Relaxed surfaces of LiTh2N3 (Immm)

Miller indices refer to the conventional cell with roughly a = 3.9 Å, b = 3.5 Å, c = 12.8 Å. A slab's termination, or an adsorbate's site, needn't be the most stable one. Unless it was free, the lattice is the bulk crystal's, which may come from another functional.

A (013) slab (5 Li, 15 N and 10 Th atoms), relaxed in r2SCAN with the first 8 atoms held:
30
Lattice="3.8261 0 0 -1.9131 8.4077 0 0 0 28.9787" pbc="T T F"
N 1.913 6.53 13.051
N 0 3.95 13.222
Th 1.913 2.56 14.304
Li 0 0 14.489
N 1.913 0 14.489
Th 0 5.848 14.675
N 1.913 4.458 15.757
N 0 1.878 15.927
N 0 7.956 8.112
Th 1.913 6.914 8.768
Li 0 4.377 9.146
N 1.913 3.822 9.287
Th 1.913 1.547 9.364
N 0 0.323 10.205
N 0 5.988 10.535
Th 1.913 4.677 11.551
N 1.913 1.893 11.893
Li 0 2.184 11.858
Th 0 7.907 12.027
Th 1.913 0.501 16.951
Li 1.913 6.223 17.121
N 0 6.514 17.086
Th 0 3.73 17.427
N 1.913 2.42 18.444
N 1.913 8.085 18.774
Th 0 6.861 19.615
N 0 4.586 19.692
Li 1.913 4.031 19.832
Th 0 1.493 20.21
N 1.913 0.452 20.867

A (011) slab (10 Li, 30 N and 20 Th atoms), relaxed in r2SCAN with the first 28 atoms held:
60
Lattice="7.1496 0 0 2.0476 7.3732 0 0 0 32.1319" pbc="T T F"
Th 4.651 2.679 12.289
Th 5.675 6.366 12.289
Th 1.085 1.684 13.238
Th 2.109 5.371 13.238
N 3.317 1.064 13.83
N 4.341 4.751 13.83
Li 5.525 0.451 14.415
N 6.037 2.295 14.415
Li 6.549 4.138 14.415
N 7.06 5.981 14.415
N 1.607 3.525 15
N 2.631 7.211 15
Th 3.839 2.905 15.591
Th 4.862 6.592 15.591
Th 7.422 1.91 16.541
Th 8.446 5.596 16.541
N 2.504 1.29 17.132
N 3.528 4.977 17.132
Li 4.712 0.677 17.717
N 5.224 2.52 17.717
Li 5.736 4.363 17.717
N 6.248 6.207 17.717
N 6.92 0.064 18.302
N 7.944 3.75 18.302
Th 3.026 3.131 18.894
Th 4.05 6.817 18.894
Th 6.61 2.135 19.843
Th 7.634 5.822 19.843
Li 2.767 7.177 7.477
N 6.341 0.258 8.537
N 4.352 6.757 8.576
N 3.211 3.034 8.766
Th 5.395 2.313 9.097
Th 6.574 6.258 9.089
Th 1.929 1.389 9.799
Th 3.083 5.127 9.796
N 4.102 0.815 10.409
N 5.146 4.545 10.454
Li 6.559 0.159 10.897
N 6.705 2.129 11.114
Li 7.537 3.867 11.131
N 7.73 5.781 11.145
N 3.432 7.006 11.652
N 2.36 3.305 11.799
N 1.751 1.509 20.334
N 2.727 5.182 20.48
Li 3.724 0.946 21.001
N 4.555 2.686 21.019
N 5.58 6.406 20.984
Li 4.701 4.659 21.235
N 6.114 0.273 21.681
N 7.16 4.001 21.724
Th 2.184 3.426 22.333
Th 3.076 7.063 22.337
Th 5.867 2.502 23.035
Th 6.736 5.929 23.043
N 0.901 1.782 23.367
N 4.92 4.557 23.595
N 1.809 5.432 23.556
Li 3.394 5.014 24.654
